Relaxed structures: P4/nmm TaMoN(001) on P42/nmc ZrO2(100)

6 cells of TaMoN(001) on 3 of ZrO2(100), with [100] along [011]; the film is strained by +3.1% and −3.9% in the plane and +0.4% along its normal. The learned potential PET-MAD placed the film on the substrate, for up to three pairs of terminations. DFT then relaxed up to 6 Å on each side of the interface, with the rest of the substrate held and the rest of the film rigid, and the same atoms of each slab alone.

The interface (24 Mo, 24 N, 66 O, 24 Ta and 33 Zr atoms), relaxed in r2SCAN+rVV10:
171
Lattice="3.5958 5.2012 0 -7.1917 5.2012 0 0 0 48" pbc="T T F"
O -5.395 6.178 7.011
O -1.799 6.178 7.011
O 1.797 6.178 7.011
O -1.799 3.429 7.066
O 1.797 3.429 7.066
O -1.799 8.63 7.066
Zr 0 2.107 7.351
Zr -3.596 7.309 7.351
Zr 0 7.309 7.351
Zr -5.393 4.759 8.616
Zr -1.797 4.759 8.616
Zr 1.799 4.759 8.616
O 0.001 0.749 8.87
O -3.597 3.389 8.904
O -0.001 3.389 8.904
O -3.594 5.95 8.87
O 0.001 5.95 8.87
O -3.597 8.59 8.904
O -5.396 4.185 10.68
O -1.8 4.185 10.68
O 1.796 4.185 10.68
O -1.797 1.598 10.835
Zr 0.003 2.546 10.838
O -5.393 6.799 10.835
O -1.797 6.799 10.835
Zr -3.593 7.747 10.838
Zr 0.003 7.747 10.838
O 0 1.041 12.522
O -3.596 3.642 12.522
O 0 3.642 12.522
Zr -5.394 5.201 12.522
Zr -1.798 5.201 12.522
Zr 1.798 5.201 12.522
O -3.596 6.242 12.522
O 0 6.242 12.522
O -3.596 8.843 12.522
O -1.798 1.56 14.32
Zr -3.596 2.601 14.32
Zr 0 2.601 14.32
O -5.394 4.16 14.32
O -1.798 4.16 14.32
O 1.798 4.16 14.32
O -5.394 6.761 14.32
O -1.798 6.761 14.32
Zr -3.596 7.802 14.32
O 0 1.041 16.118
O -3.596 3.642 16.118
O 0 3.642 16.118
Zr -5.394 5.201 16.118
Zr -1.798 5.201 16.118
Zr 1.798 5.201 16.118
O -3.596 6.242 16.118
O 0 6.242 16.118
O -3.596 8.843 16.118
O -1.798 1.56 17.916
Zr -3.596 2.601 17.916
Zr 0 2.601 17.916
O -5.394 4.16 17.916
O -1.798 4.16 17.916
O 1.798 4.16 17.916
O -5.394 6.761 17.916
O -1.798 6.761 17.916
Zr -3.596 7.802 17.916
O 0 1.041 19.714
O -3.596 3.642 19.714
O 0 3.642 19.714
Zr -5.394 5.201 19.714
Zr -1.798 5.201 19.714
Zr 1.798 5.201 19.714
O -3.596 6.242 19.714
O 0 6.242 19.714
O -3.596 8.843 19.714
O -1.784 6.901 21.307
Zr -3.625 7.693 21.445
Zr -0.066 2.594 21.456
Zr -3.613 2.666 21.523
O -1.844 4.224 21.539
O 1.765 4.155 21.53
O -1.823 1.541 21.55
O -5.135 4.272 21.562
O -5.482 6.767 21.561
O -3.451 8.903 23.141
O -0.102 3.604 23.235
O -3.528 6.246 23.157
Zr 1.716 5.137 23.304
O -0.143 6.237 23.313
Zr -5.395 5.174 23.429
O -0.132 0.991 23.497
O -3.378 3.571 23.529
Zr -1.839 4.935 23.605
Zr -3.659 7.817 24.815
O -5.356 6.647 24.915
Zr 0.08 2.585 25.033
O 1.922 3.946 24.974
Zr -0.364 7.367 25.078
O -1.694 8.995 25.114
O -2.294 6.357 25.305
O -1.952 1.955 25.369
O -0.627 4.545 25.406
N 0.001 2.482 27.272
N -2.522 4.204 27.319
N -0.617 6.931 27.253
N -3.124 8.543 27.27
N 1.738 5.13 27.414
N -4.862 6.027 27.42
Ta -0.408 4.691 27.498
Ta -2.113 2.067 27.592
Ta -4.619 3.912 27.609
Ta -2.726 6.33 27.57
Ta 2.033 3.027 27.745
Ta -6.954 5.508 27.728
Mo -0.663 6.866 29.419
Mo -0.078 2.536 29.468
Mo -2.464 4.251 29.478
Mo 1.707 5.136 29.543
Mo -4.847 5.987 29.536
Mo -3.051 8.562 29.489
Mo 0.232 0.357 30.999
Mo -2.17 2.099 30.998
Mo 2.027 2.955 31.004
Mo -4.558 3.811 30.996
Mo -0.374 4.698 30.997
Mo -2.753 6.422 30.997
Ta -0.067 2.525 32.846
Ta -2.464 4.259 32.846
Ta 1.731 5.125 32.846
Ta -4.861 5.992 32.846
Ta -0.666 6.859 32.846
Ta -3.063 8.593 32.846
N 0.233 0.356 33.183
N -2.165 2.09 33.183
N 2.03 2.957 33.183
N -4.562 3.824 33.183
N -0.367 4.691 33.183
N -2.764 6.424 33.183
N -0.067 2.524 35.103
N -2.464 4.258 35.103
N 1.731 5.125 35.103
N -4.861 5.992 35.103
N -0.666 6.859 35.103
N -3.063 8.592 35.103
Ta 0.234 0.358 35.439
Ta -2.164 2.091 35.439
Ta 2.031 2.958 35.439
Ta -4.561 3.825 35.439
Ta -0.366 4.692 35.439
Ta -2.763 6.426 35.439
Mo -0.072 2.52 37.28
Mo -2.469 4.253 37.28
Mo 1.726 5.12 37.28
Mo -4.866 5.987 37.28
Mo -0.671 6.854 37.28
Mo -3.068 8.588 37.28
Mo 0.23 0.352 38.773
Mo -2.167 2.086 38.773
Mo 2.028 2.953 38.773
Mo -4.564 3.82 38.773
Mo -0.369 4.686 38.773
Mo -2.766 6.42 38.773
Ta -0.07 2.52 40.611
Ta -2.468 4.254 40.611
Ta 1.728 5.121 40.611
Ta -4.865 5.987 40.611
Ta -0.67 6.854 40.611
Ta -3.067 8.588 40.611
N 0.229 0.351 40.972
N -2.168 2.085 40.972
N 2.027 2.952 40.972
N -4.565 3.819 40.972
N -0.37 4.685 40.972
N -2.767 6.419 40.972

The strained slab of P4/nmm TaMoN(001) alone (24 Mo, 24 N and 24 Ta atoms), relaxed in r2SCAN+rVV10:
72
Lattice="3.5958 5.2012 0 -7.1917 5.2012 0 0 0 26.88" pbc="T T F"
N -0.046 2.579 6.59
N -2.444 4.312 6.59
N 1.752 5.179 6.59
N -4.841 6.046 6.59
N -0.646 6.913 6.59
N -3.043 8.647 6.59
Ta 0.253 0.412 6.977
Ta -2.144 2.146 6.977
Ta 2.051 3.013 6.977
Ta -4.541 3.879 6.977
Ta -0.346 4.746 6.977
Ta -2.743 6.48 6.977
Mo -0.047 2.578 8.791
Mo -2.444 4.312 8.791
Mo 1.751 5.179 8.791
Mo -4.841 6.046 8.791
Mo -0.646 6.913 8.791
Mo -3.043 8.646 8.791
Mo 0.253 0.411 10.301
Mo -2.144 2.145 10.301
Mo 2.051 3.012 10.301
Mo -4.541 3.879 10.301
Mo -0.346 4.745 10.301
Mo -2.743 6.479 10.301
Ta -0.047 2.579 12.144
Ta -2.444 4.312 12.144
Ta 1.751 5.179 12.144
Ta -4.841 6.046 12.144
Ta -0.646 6.913 12.144
Ta -3.043 8.647 12.144
N 0.253 0.41 12.481
N -2.145 2.144 12.481
N 2.05 3.011 12.481
N -4.542 3.878 12.481
N -0.347 4.745 12.481
N -2.744 6.478 12.481
N -0.047 2.578 14.4
N -2.444 4.312 14.4
N 1.751 5.179 14.4
N -4.841 6.046 14.4
N -0.646 6.912 14.4
N -3.043 8.646 14.4
Ta 0.253 0.411 14.736
Ta -2.144 2.145 14.736
Ta 2.051 3.012 14.736
Ta -4.541 3.879 14.736
Ta -0.346 4.746 14.736
Ta -2.743 6.479 14.736
Mo -0.052 2.574 16.578
Mo -2.449 4.307 16.578
Mo 1.746 5.174 16.578
Mo -4.846 6.041 16.578
Mo -0.651 6.908 16.578
Mo -3.049 8.642 16.578
Mo 0.25 0.406 18.071
Mo -2.147 2.14 18.071
Mo 2.048 3.006 18.071
Mo -4.544 3.873 18.071
Mo -0.349 4.74 18.071
Mo -2.747 6.474 18.071
Ta -0.05 2.574 19.908
Ta -2.448 4.308 19.908
Ta 1.747 5.175 19.908
Ta -4.845 6.041 19.908
Ta -0.65 6.908 19.908
Ta -3.047 8.642 19.908
N 0.249 0.405 20.269
N -2.148 2.139 20.269
N 2.047 3.006 20.269
N -4.545 3.872 20.269
N -0.35 4.739 20.269
N -2.747 6.473 20.269
